Relaxed surfaces of Hf3AlS6 (C2/m)

Miller indices refer to the conventional cell with roughly a = 6.1 Å, b = 10.6 Å, c = 6.3 Å, beta = 108.8°. A slab's termination, or an adsorbate's site, needn't be the most stable one. Unless it was free, the lattice is the bulk crystal's, which may come from another functional.

A (001) slab (3 Al, 9 Hf and 18 S atoms), relaxed in r2SCAN+rVV10 with the first 14 atoms held:
30
Lattice="6.057 0 0 -2.9958 5.2642 0 0 0 31.8894" pbc="T T F"
S 0.48 0.826 12.091
S 3.516 2.703 12.146
S 0.61 4.392 12.146
Al 2.561 4.404 13.622
S 4.602 0.842 15.097
S -1.545 4.416 15.097
S 1.581 2.719 15.152
Hf 0.531 0.912 16.683
Hf 3.629 2.633 16.683
Hf 0.494 4.456 16.683
S 2.541 4.37 18.213
S 2.516 0.983 18.268
S -0.39 2.673 18.268
Al 1.561 2.685 19.743
Al 0.5 0.861 7.493
S 2.502 0.871 8.981
S -0.48 2.605 8.981
S 2.568 4.416 9.037
Hf 4.51 0.913 10.56
Hf 1.525 2.622 10.554
Hf -1.438 4.372 10.56
S 0.566 0.973 21.203
S 3.528 2.684 21.197
S 0.588 4.394 21.197
Hf 2.566 0.921 22.8
Hf -0.469 2.686 22.8
Hf 2.589 4.452 22.796
S 4.583 0.938 24.272
S 1.565 2.692 24.256
S -1.452 4.447 24.272

A (001) slab (6 Al, 18 Hf and 36 S atoms), relaxed in r2SCAN+rVV10:
60
Lattice="6.057 0 0 -0.0653 10.5284 0 0 0 33.365" pbc="T T F"
Al 0.446 9.664 7.499
S 5.511 7.939 8.999
S 2.439 9.658 9.001
S 5.564 0.832 9.058
S 2.516 2.613 9.065
S 5.527 4.383 9.052
S 2.492 6.157 9.068
Hf 4.53 2.641 10.547
Hf 1.491 4.376 10.511
Hf 4.528 6.151 10.53
Hf 1.549 0.867 10.583
Hf 1.461 7.904 10.563
Hf 4.447 9.614 10.589
S 0.473 2.587 12.141
S 3.5 4.432 12.107
S 0.533 6.126 12.133
S 3.455 7.818 12.148
S 0.401 9.683 12.137
S 3.594 0.874 12.156
Al 5.558 0.883 13.627
Al 2.482 6.124 13.625
S 1.443 0.85 15.097
S 1.544 4.426 15.094
S 4.437 6.11 15.094
S 1.518 7.805 15.15
S 4.541 9.699 15.096
S 4.581 2.542 15.154
Hf 3.481 0.803 16.686
Hf 0.577 2.635 16.687
Hf 3.526 4.352 16.683
Hf 0.419 6.069 16.678
Hf 3.571 7.9 16.679
Hf 0.465 9.616 16.683
S 5.535 0.898 18.215
S 2.472 6.162 18.211
S 2.616 2.593 18.271
S 5.509 4.278 18.271
S 5.61 7.853 18.268
S 2.446 9.533 18.269
Al 4.571 2.58 19.74
Al 1.495 7.821 19.738
S 3.598 0.886 21.217
S 0.463 2.578 21.232
S 0.523 6.117 21.224
S 3.458 7.829 21.209
S 0.529 9.549 21.228
S 3.553 4.271 21.258
Hf 5.592 0.8 22.802
Hf 2.525 2.553 22.835
Hf 2.523 6.062 22.818
Hf 5.503 7.836 22.782
Hf 2.541 9.618 22.776
Hf 5.562 4.327 22.854
S 4.561 2.547 24.297
S 1.526 4.321 24.313
S 4.537 6.09 24.3
S 1.489 7.871 24.307
S 1.542 0.765 24.366
S 4.548 9.574 24.364
Al 0.484 9.568 25.866
